Relaxed structures from a DFT study of gaseous ZrEtCl; name: chloro(ethyl)zirconium

They can include metastable forms and fragments. An ion may have rearranged or come apart. Learned potentials proposed many of the starting structures.

The neutral form of ZrEtCl (2 C, 1 Cl, 5 H and 1 Zr atoms, triplet), relaxed in ωB97X-D3(BJ):
9
pbc="F F F"
Zr 1.493 0.61 0.582
C -0.394 -0.922 -0.328
C -0.687 0.402 0.361
H -0.677 -0.94 -1.38
H -0.816 -1.798 0.169
H 0.72 -1.185 -0.366
H -1.204 0.274 1.317
H -1.241 1.106 -0.257
Cl 2.805 2.454 -0.098

The cation of ZrEtCl (2 C, 1 Cl, 5 H and 1 Zr atoms, charge +1, doublet), relaxed in ωB97X-D3(BJ):
9
pbc="F F F"
Zr 1.567 0.445 0.498
C -0.41 -0.962 -0.316
C -0.537 0.432 0.293
H -0.853 -1.042 -1.308
H -0.79 -1.758 0.325
H 0.666 -1.282 -0.526
H -1.064 0.443 1.252
H -0.954 1.18 -0.38
Cl 2.375 2.546 0.162

The anion of ZrEtCl (2 C, 1 Cl, 5 H and 1 Zr atoms, charge -1, doublet), relaxed in ωB97X-D3(BJ):
9
pbc="F F F"
Zr 1.608 0.877 -0.207
C -0.564 -1.07 0.074
C -0.552 0.464 0.173
H -0.839 -1.401 -0.931
H -1.235 -1.562 0.791
H 0.435 -1.507 0.261
H -0.472 0.752 1.245
H -1.464 0.92 -0.212
Cl 3.083 2.528 -1.194
